Relaxed structures: I41/amd TiO2(101) on F-43m InAs(110)

4 cells of TiO2(101) on 3 of InAs(110), with [010] along [1-1-2]; the film is strained by +2.9% and −1.5% in the plane and −0.5% along its normal. The learned potential PET-MAD placed the film on the substrate, for up to three pairs of terminations. DFT then relaxed up to 6 Å on each side of the interface, with the rest of the substrate held and the rest of the film rigid, and the same atoms of each slab alone.

The strained slab of I41/amd TiO2(101) alone (96 O and 48 Ti atoms), relaxed in r2SCAN+rVV10:
144
Lattice="4.3047 6.0877 0 -8.6093 6.0877 0 0 0 33.6" pbc="T T F"
O 1.035 3.097 6.933
O -4.346 4.619 6.934
O 3.187 6.142 6.934
O -2.194 7.663 6.934
O -1.503 4.89 7.575
O -6.883 6.412 7.575
O 0.65 7.934 7.575
O -4.731 9.456 7.575
Ti -3.037 3.691 7.779
Ti -0.884 6.735 7.779
Ti -6.265 8.257 7.779
Ti -4.113 11.301 7.779
O -1.388 2.527 8.297
Ti 0.038 3.801 8.341
Ti -5.343 5.323 8.341
O 0.764 5.571 8.297
Ti 2.19 6.845 8.341
O -4.617 7.093 8.297
Ti -3.191 8.367 8.341
O -2.464 10.136 8.297
O 1.566 2.718 9.286
O -3.816 4.239 9.286
O 3.717 5.761 9.286
O -1.663 7.283 9.286
O -0.262 4.015 10.369
O -5.643 5.537 10.369
O 1.891 7.058 10.369
O -3.49 8.58 10.369
Ti 1.168 3 11.182
Ti -4.213 4.521 11.182
Ti 3.32 6.044 11.182
Ti -2.06 7.565 11.182
O 0.461 1.215 11.337
O 2.613 4.259 11.338
O -2.768 5.781 11.337
O -0.616 8.825 11.338
O -2.612 3.39 11.815
O -0.46 6.434 11.815
O -5.841 7.956 11.815
O -3.688 11 11.816
Ti -1.214 4.682 11.973
Ti -6.595 6.204 11.973
Ti 0.938 7.726 11.973
Ti -4.442 9.248 11.973
O 0.283 3.61 12.721
O -5.097 5.132 12.721
O 2.436 6.654 12.721
O -2.945 8.176 12.721
O -1.474 4.883 13.881
O -6.855 6.404 13.881
O 0.678 7.926 13.881
O -4.703 9.448 13.881
Ti 0.021 3.811 14.626
Ti -5.359 5.332 14.626
Ti 2.174 6.854 14.626
Ti -3.207 8.376 14.626
O -0.717 2.049 14.799
O 1.435 5.093 14.799
O -3.946 6.615 14.799
O -1.793 9.659 14.799
O 1.579 2.709 15.304
O -3.802 4.231 15.304
O 3.731 5.752 15.304
O -1.649 7.274 15.304
Ti -2.39 5.514 15.473
Ti -7.771 7.036 15.473
Ti -0.238 8.558 15.473
Ti -5.619 10.08 15.473
O -0.893 4.441 16.221
O -6.273 5.963 16.221
O 1.26 7.485 16.221
O -4.121 9.007 16.221
O 0.578 1.148 17.381
O 2.73 4.192 17.381
O -2.651 5.714 17.381
O -0.498 8.758 17.381
Ti -1.155 4.642 18.125
Ti -6.535 6.164 18.125
Ti 0.998 7.686 18.125
Ti -4.383 9.208 18.125
O -1.893 2.881 18.299
O 0.259 5.925 18.299
O -5.122 7.447 18.299
O -2.97 10.491 18.299
O 0.403 3.54 18.803
O -4.978 5.062 18.803
O 2.555 6.584 18.803
O -2.825 8.106 18.803
Ti -0.338 1.78 18.973
Ti 1.815 4.824 18.973
Ti -3.566 6.346 18.973
Ti -1.414 9.389 18.973
O -2.069 5.273 19.721
O -7.449 6.795 19.721
O 0.084 8.317 19.721
O -5.297 9.839 19.721
O -0.598 1.98 20.881
O 1.554 5.024 20.881
O -3.826 6.546 20.881
O -1.674 9.59 20.881
Ti -2.331 5.474 21.625
Ti -7.712 6.996 21.625
Ti -0.179 8.518 21.625
Ti -5.559 10.04 21.625
O -3.07 3.713 21.798
O -0.917 6.756 21.798
O -6.298 8.278 21.798
O -4.146 11.322 21.798
O -0.77 4.372 22.256
O -6.151 5.893 22.256
O 1.383 7.415 22.256
O -3.998 8.937 22.256
Ti -1.483 2.592 22.414
Ti 0.669 5.636 22.414
Ti -4.712 7.158 22.414
Ti -2.559 10.201 22.414
O -0.048 1.575 23.228
O 2.104 4.618 23.228
O -3.277 6.14 23.228
O -1.124 9.184 23.228
O -1.871 2.865 24.31
O 0.282 5.909 24.31
O -5.099 7.431 24.31
O -2.947 10.475 24.31
Ti -0.357 1.793 25.266
O 1.079 3.062 25.295
O -4.302 4.584 25.295
Ti 1.795 4.837 25.266
O 3.231 6.106 25.295
Ti -3.586 6.358 25.266
O -2.149 7.628 25.295
Ti -1.434 9.402 25.266
Ti -2.664 3.424 25.805
Ti -0.511 6.468 25.805
Ti -5.892 7.99 25.805
Ti -3.74 11.034 25.805
O -2.035 5.263 26.038
O -7.416 6.785 26.038
O 0.117 8.307 26.038
O -5.264 9.829 26.038
O -1.347 2.495 26.665
O 0.805 5.539 26.665
O -4.576 7.061 26.665
O -2.423 10.105 26.665
